Relaxed structures: Pnma LaYO3(110) on 6H SiC(0001)B

1 cell of LaYO3(110) on 8 of SiC(0001)B, with [001] along [11-20]; the film is strained by +4.8% and +2.0% in the plane and −2.4% along its normal. The learned potential PET-MAD placed the film on the substrate, for up to three pairs of terminations. DFT then relaxed up to 6 Å on each side of the interface, with the rest of the substrate held and the rest of the film rigid, and the same atoms of each slab alone.

The strained slab of Pnma LaYO3(110) alone (16 La, 48 O and 16 Y atoms), relaxed in r2SCAN+rVV10:
80
Lattice="6.1485 0 0 0 10.6495 0 0 0 33.6" pbc="T T F"
La 2.829 9.691 7.302
O 3.954 1.051 7.451
O 0.63 9.942 7.56
O 2.079 7.439 7.875
Y 2.986 2.626 8.524
Y 0.055 7.988 8.514
O 4.241 9.209 9.057
La 5.74 0.645 9.258
O 5.222 6.191 9.365
O 1.938 4.272 9.623
O 2.063 1.118 9.738
O 4.697 2.866 9.726
La 2.976 6.469 9.784
O 1.003 8.734 10.276
Y 6.056 4.505 10.638
Y 2.888 9.881 10.882
O 4.734 0.369 11.39
O 3.66 7.909 11.734
La 2.992 2.736 11.814
O 1.01 6.077 11.949
O 4.168 4.799 12.026
La 6 8.149 12.23
O 0.639 2.997 12.259
O 1.712 10.527 12.622
Y 5.982 1.009 13.181
Y 2.908 6.334 13.18
O 4.145 2.248 13.775
O 5.172 9.677 14.087
La 5.898 4.441 14.173
O 1.722 7.923 14.337
O 4.794 6.551 14.433
La 2.821 10.028 14.602
O 2.097 4.793 14.685
O 1.069 1.583 14.996
Y 2.906 2.814 15.592
Y 5.981 8.137 15.591
O 4.744 4.048 16.187
O 3.716 0.833 16.497
La 2.99 6.247 16.585
O 1.02 9.727 16.746
O 4.093 8.356 16.843
La 6.064 1.185 17.011
O 0.644 6.597 17.096
O 1.67 3.386 17.408
Y 5.982 4.617 18.004
Y 2.908 9.942 18.003
O 4.145 5.856 18.598
O 5.172 2.635 18.91
La 5.898 8.049 18.996
O 1.722 0.881 19.16
O 4.794 10.158 19.256
La 2.821 2.986 19.425
O 2.097 8.401 19.508
O 1.069 5.191 19.819
Y 5.981 1.095 20.414
Y 2.906 6.422 20.415
O 4.744 7.655 21.01
O 3.715 4.426 21.321
La 2.957 9.916 21.366
O 4.063 1.359 21.619
O 1.092 2.647 21.557
La 6.068 4.683 21.788
O 0.609 10.185 21.885
O 1.673 7.057 22.227
Y 5.979 8.209 22.731
Y 2.983 2.912 22.953
O 4.104 9.404 23.324
La 6.064 0.953 23.847
O 5.125 6.254 23.783
O 1.631 4.559 23.883
O 5.012 3.143 23.983
O 2.158 1.229 24.24
La 2.664 6.766 24.366
O 1.165 8.864 24.589
Y 6.048 4.813 25.067
Y 3.15 10.085 25.095
O 5.182 10.639 25.759
O 3.769 8.115 26.009
O 0.862 6.41 26.138
La 5.948 8.434 26.381

The interface (72 C, 16 La, 48 O, 72 Si and 16 Y atoms), relaxed in r2SCAN+rVV10:
224
Lattice="6.1485 0 0 0 10.6495 0 0 0 56" pbc="T T F"
Si 1.538 0.93 7.338
Si 0.037 3.525 7.338
Si 3.036 3.524 7.337
Si 4.613 6.254 7.338
Si 3.112 8.85 7.338
Si 6.11 8.849 7.337
C 0.026 1.786 7.624
C 3.053 1.784 7.62
C 1.537 4.404 7.622
C 4.61 4.434 7.585
C 3.1 7.111 7.624
C 6.127 7.109 7.62
C 4.611 9.728 7.622
C 1.536 9.758 7.585
Si 3.081 1.769 9.504
Si 6.143 1.771 9.506
Si 1.538 4.443 9.504
Si 0.007 7.094 9.504
Si 3.068 7.096 9.506
Si 4.612 9.768 9.504
Si 4.611 4.436 9.596
Si 1.537 9.761 9.596
C 3.078 0 10.138
C 6.144 0.002 10.138
C 4.61 2.658 10.138
C 0.003 5.325 10.138
C 3.07 5.327 10.138
C 1.536 7.982 10.138
C 1.538 2.662 10.157
C 4.612 7.986 10.157
Si 0 0 12.043
Si 3.074 0 12.043
Si 1.537 2.662 12.043
Si 4.611 2.662 12.043
Si 0 5.325 12.043
Si 3.074 5.325 12.043
Si 1.537 7.987 12.043
Si 4.611 7.987 12.043
C 0 1.775 12.674
C 3.074 1.775 12.674
C 1.537 4.437 12.674
C 4.611 4.437 12.674
C 0 7.1 12.674
C 3.074 7.1 12.674
C 1.537 9.762 12.674
C 4.611 9.762 12.674
Si 0 1.775 14.559
Si 3.074 1.775 14.559
Si 1.537 4.437 14.559
Si 4.611 4.437 14.559
Si 0 7.1 14.559
Si 3.074 7.1 14.559
Si 1.537 9.762 14.559
Si 4.611 9.762 14.559
C 1.537 0.887 15.185
C 4.611 0.887 15.185
C 0 3.55 15.185
C 3.074 3.55 15.185
C 1.537 6.212 15.185
C 4.611 6.212 15.185
C 0 8.875 15.185
C 3.074 8.875 15.185
Si 1.537 0.887 17.071
Si 4.611 0.887 17.071
Si 0 3.55 17.071
Si 3.074 3.55 17.071
Si 1.537 6.212 17.071
Si 4.611 6.212 17.071
Si 0 8.875 17.071
Si 3.074 8.875 17.071
C 0 0 17.695
C 3.074 0 17.695
C 1.537 2.662 17.695
C 4.611 2.662 17.695
C 0 5.325 17.695
C 3.074 5.325 17.695
C 1.537 7.987 17.695
C 4.611 7.987 17.695
Si 0 0 19.586
Si 3.074 0 19.586
Si 1.537 2.662 19.586
Si 4.611 2.662 19.586
Si 0 5.325 19.586
Si 3.074 5.325 19.586
Si 1.537 7.987 19.586
Si 4.611 7.987 19.586
C 1.537 0.887 20.217
C 4.611 0.887 20.217
C 0 3.55 20.217
C 3.074 3.55 20.217
C 1.537 6.212 20.217
C 4.611 6.212 20.217
C 0 8.875 20.217
C 3.074 8.875 20.217
Si 1.537 0.887 22.102
Si 4.611 0.887 22.102
Si 0 3.55 22.102
Si 3.074 3.55 22.102
Si 1.537 6.212 22.102
Si 4.611 6.212 22.102
Si 0 8.875 22.102
Si 3.074 8.875 22.102
C 0 1.775 22.728
C 3.074 1.775 22.728
C 1.537 4.437 22.728
C 4.611 4.437 22.728
C 0 7.1 22.728
C 3.074 7.1 22.728
C 1.537 9.762 22.728
C 4.611 9.762 22.728
Si 3.062 1.8 24.627
Si 6.141 1.799 24.616
Si 1.523 4.433 24.636
Si 4.611 4.421 24.615
Si 3.09 7.09 24.627
Si 6.134 7.093 24.633
Si 1.561 9.757 24.576
Si 4.614 9.75 24.602
C 0.01 10.646 25.13
C 3.098 0.017 25.185
C 3.077 5.309 25.225
C 1.539 7.977 25.172
C 1.508 2.68 25.323
C 4.603 2.654 25.261
C 6.132 5.319 25.268
C 4.613 7.996 25.345
Si 0.122 10.604 26.936
Si 3.083 0.074 27.048
Si 1.568 8.056 27.018
Si 3.151 5.263 27.102
Si 4.563 2.644 27.186
Si 6.055 5.264 27.177
Si 1.509 2.665 27.303
Si 4.629 7.988 27.33
C 1.601 9.765 27.595
C 6.11 1.661 27.791
C 3.024 1.78 27.833
C 0.094 7.079 27.839
C 3.01 7.051 27.77
C 4.671 9.873 27.826
C 4.582 4.378 27.856
C 1.548 4.563 27.89
Si 1.582 6.286 28.755
Si 5.437 0.474 29.066
La 2.612 10.17 29.921
O 0.242 10.298 30.146
O 4.461 1.172 30.177
Y 3.41 3.194 30.151
O 1.549 6.707 30.311
Y 5.863 8.034 30.693
O 3.854 8.78 31.304
O 2.096 4.138 31.817
O 5.171 6.294 31.759
O 2.287 1.005 31.911
O 4.786 3.162 31.881
La 6.107 1.196 32.058
La 2.966 6.514 32.181
O 1.001 8.713 32.398
Y 0.002 4.639 32.813
Y 2.925 9.831 33.179
O 4.702 0.416 33.698
La 3.111 2.791 33.776
O 3.702 7.95 34.106
O 0.632 2.779 34.179
O 1.123 6.09 34.158
O 4.243 4.839 34.281
La 6.077 8.205 34.462
O 1.574 10.351 34.835
Y 5.987 1.002 35.461
Y 2.914 6.327 35.46
O 4.151 2.241 36.055
O 5.178 9.67 36.367
La 5.904 4.434 36.453
O 1.727 7.916 36.617
O 4.8 6.544 36.713
La 2.826 10.021 36.882
O 2.103 4.786 36.965
O 1.074 1.576 37.275
Y 2.912 2.807 37.872
Y 5.986 8.13 37.871
O 4.75 4.04 38.467
O 3.722 0.826 38.777
La 2.995 6.239 38.865
O 1.025 9.72 39.026
O 4.098 8.349 39.123
La 6.069 1.178 39.29
O 0.649 6.59 39.376
O 1.675 3.379 39.688
Y 5.987 4.609 40.284
Y 2.914 9.935 40.283
O 4.151 5.849 40.878
O 5.178 2.628 41.19
La 5.904 8.041 41.276
O 1.727 0.874 41.44
O 4.8 10.151 41.536
La 2.826 2.978 41.705
O 2.103 8.393 41.787
O 1.074 5.184 42.098
Y 5.986 1.088 42.694
Y 2.912 6.415 42.695
O 4.75 7.648 43.29
O 3.721 4.419 43.601
La 2.962 9.909 43.645
O 1.097 2.64 43.837
O 4.068 1.352 43.898
La 6.073 4.676 44.068
O 0.614 10.178 44.165
O 1.679 7.05 44.507
Y 5.984 8.201 45.011
Y 2.989 2.904 45.233
O 4.109 9.397 45.604
La 6.069 0.946 46.126
O 5.131 6.247 46.063
O 1.636 4.552 46.163
O 5.018 3.135 46.263
O 2.163 1.222 46.52
La 2.669 6.759 46.646
O 1.17 8.857 46.869
Y 6.053 4.806 47.346
Y 3.156 10.078 47.375
O 5.187 10.631 48.039
O 3.775 8.108 48.289
O 0.867 6.403 48.417
La 5.953 8.427 48.66

The interface (72 C, 16 La, 48 O, 72 Si and 16 Y atoms), relaxed in r2SCAN+rVV10:
224
Lattice="6.1485 0 0 0 10.6495 0 0 0 56" pbc="T T F"
C 4.612 4.437 6.881
C 1.537 9.762 6.881
Si 4.612 0.888 7.52
Si 1.537 6.212 7.52
Si 1.535 0.819 7.769
Si 3.133 3.585 7.771
Si 6.09 3.586 7.772
Si 4.61 6.144 7.769
Si 0.059 8.91 7.771
Si 3.015 8.91 7.772
C 3.088 1.767 8.226
C 6.134 1.767 8.23
C 1.537 4.454 8.229
C 0.013 7.091 8.226
C 3.06 7.092 8.23
C 4.611 9.778 8.229
C 4.611 4.438 8.587
C 1.537 9.762 8.587
Si 3.079 1.77 10.2
Si 6.141 1.772 10.201
Si 1.537 4.445 10.2
Si 0.005 7.095 10.2
Si 3.067 7.096 10.201
Si 4.612 9.77 10.2
Si 4.611 4.436 10.368
Si 1.537 9.761 10.368
C 1.536 2.662 10.803
C 4.611 7.987 10.803
C 3.091 0.009 10.852
C 6.13 0.011 10.853
C 4.609 2.641 10.854
C 0.017 5.334 10.852
C 3.056 5.335 10.853
C 1.535 7.965 10.854
Si 0 0 12.746
Si 3.074 0 12.746
Si 1.537 2.662 12.746
Si 4.611 2.662 12.746
Si 0 5.325 12.746
Si 3.074 5.325 12.746
Si 1.537 7.987 12.746
Si 4.611 7.987 12.746
C 0 1.775 13.377
C 3.074 1.775 13.377
C 1.537 4.437 13.377
C 4.611 4.437 13.377
C 0 7.1 13.377
C 3.074 7.1 13.377
C 1.537 9.762 13.377
C 4.611 9.762 13.377
Si 0 1.775 15.262
Si 3.074 1.775 15.262
Si 1.537 4.437 15.262
Si 4.611 4.437 15.262
Si 0 7.1 15.262
Si 3.074 7.1 15.262
Si 1.537 9.762 15.262
Si 4.611 9.762 15.262
C 1.537 0.887 15.888
C 4.611 0.887 15.888
C 0 3.55 15.888
C 3.074 3.55 15.888
C 1.537 6.212 15.888
C 4.611 6.212 15.888
C 0 8.875 15.888
C 3.074 8.875 15.888
Si 1.537 0.887 17.774
Si 4.611 0.887 17.774
Si 0 3.55 17.774
Si 3.074 3.55 17.774
Si 1.537 6.212 17.774
Si 4.611 6.212 17.774
Si 0 8.875 17.774
Si 3.074 8.875 17.774
C 0 0 18.398
C 3.074 0 18.398
C 1.537 2.662 18.398
C 4.611 2.662 18.398
C 0 5.325 18.398
C 3.074 5.325 18.398
C 1.537 7.987 18.398
C 4.611 7.987 18.398
Si 0 0 20.289
Si 3.074 0 20.289
Si 1.537 2.662 20.289
Si 4.611 2.662 20.289
Si 0 5.325 20.289
Si 3.074 5.325 20.289
Si 1.537 7.987 20.289
Si 4.611 7.987 20.289
C 1.537 0.887 20.92
C 4.611 0.887 20.92
C 0 3.55 20.92
C 3.074 3.55 20.92
C 1.537 6.212 20.92
C 4.611 6.212 20.92
C 0 8.875 20.92
C 3.074 8.875 20.92
Si 1.537 0.887 22.805
Si 4.611 0.887 22.805
Si 0 3.55 22.805
Si 3.074 3.55 22.805
Si 1.537 6.212 22.805
Si 4.611 6.212 22.805
Si 0 8.875 22.805
Si 3.074 8.875 22.805
C 3.076 1.782 23.422
C 6.147 1.777 23.439
C 1.538 4.436 23.436
C 4.612 4.434 23.44
C 0.003 7.097 23.418
C 3.071 7.098 23.421
C 1.535 9.758 23.424
C 4.614 9.761 23.415
Si 3.091 1.8 25.312
Si 6.134 1.785 25.344
Si 1.542 4.431 25.334
Si 4.615 4.415 25.345
Si 0.021 7.088 25.303
Si 3.055 7.092 25.307
Si 1.53 9.741 25.315
Si 4.622 9.767 25.294
C 3.083 0.011 25.86
C 0.007 5.324 25.949
C 3.077 5.322 25.948
C 4.616 7.976 25.875
C 6.143 10.645 25.929
C 1.547 2.658 25.963
C 4.605 2.656 26.005
C 1.533 7.97 25.955
Si 2.976 0.063 27.693
Si 4.616 7.872 27.714
Si 0.152 0.083 27.813
Si 6.121 5.308 27.85
Si 3.208 5.395 27.834
Si 1.505 2.614 27.874
Si 1.592 8.011 27.899
Si 4.668 2.682 27.987
C 1.592 9.784 28.394
C 4.63 4.451 28.546
C 0.029 7.127 28.531
C 3.116 7.117 28.52
C 0.02 1.76 28.554
C 3.102 1.765 28.57
O 5.939 7.16 29.934
O 3.002 1.492 29.974
La 3.746 9.249 30.314
Y 4.326 5.728 30.824
Y 1.006 0.672 30.95
O 1.706 9.271 31.147
O 5.159 10.52 31.559
O 3.109 4.431 32.09
O 3.69 7.545 32.06
La 4.165 2.163 32.212
O 0.322 2.358 32.164
La 1.166 7.424 32.183
O 5.859 5.538 32.299
O 2.577 0.51 32.787
Y 1.156 4.084 33.212
Y 4.273 9.635 33.489
O 6.004 8.299 33.915
La 4.351 6.016 34.261
O 5.016 0.851 34.359
O 1.902 5.993 34.499
La 1.229 0.695 34.729
O 2.251 2.816 34.694
O 5.492 4.004 34.691
O 2.932 9.006 35.088
Y 4.208 2.46 35.728
Y 1.132 7.785 35.729
O 5.445 6.546 36.323
O 0.323 9.767 36.635
La 1.049 4.353 36.721
O 3.021 0.871 36.885
O 6.094 2.243 36.981
La 4.12 9.416 37.15
O 3.397 4.001 37.233
O 2.368 7.211 37.543
Y 1.132 0.657 38.139
Y 4.206 5.98 38.14
O 6.044 4.747 38.735
O 5.016 7.962 39.045
La 4.29 2.548 39.133
O 2.319 9.717 39.294
O 5.392 0.438 39.391
O 1.943 2.197 39.644
La 1.215 7.609 39.558
O 2.969 5.408 39.956
Y 1.132 4.178 40.552
Y 4.208 9.502 40.551
O 5.445 2.938 41.146
La 1.049 0.746 41.544
O 0.323 6.159 41.458
O 3.021 7.913 41.708
O 6.094 9.285 41.804
La 4.12 5.809 41.973
O 3.397 0.394 42.056
O 2.368 3.603 42.366
Y 4.206 2.373 42.963
Y 1.132 7.699 42.962
O 6.044 1.139 43.558
O 5.015 4.368 43.869
La 4.256 9.528 43.913
O 2.391 6.147 44.105
O 5.362 7.436 44.166
La 1.219 4.112 44.336
O 1.908 9.259 44.433
O 2.973 1.737 44.775
Y 1.13 0.586 45.279
Y 4.282 5.883 45.501
O 5.403 10.04 45.872
O 0.276 2.54 46.331
O 2.93 4.236 46.431
La 1.215 7.841 46.395
O 0.163 5.652 46.531
O 3.457 7.565 46.788
La 3.963 2.028 46.914
O 2.465 10.58 47.137
Y 1.199 3.982 47.614
Y 4.45 9.358 47.643
O 0.332 8.805 48.307
O 5.069 0.679 48.557
O 2.161 2.384 48.685
La 1.099 0.36 48.928
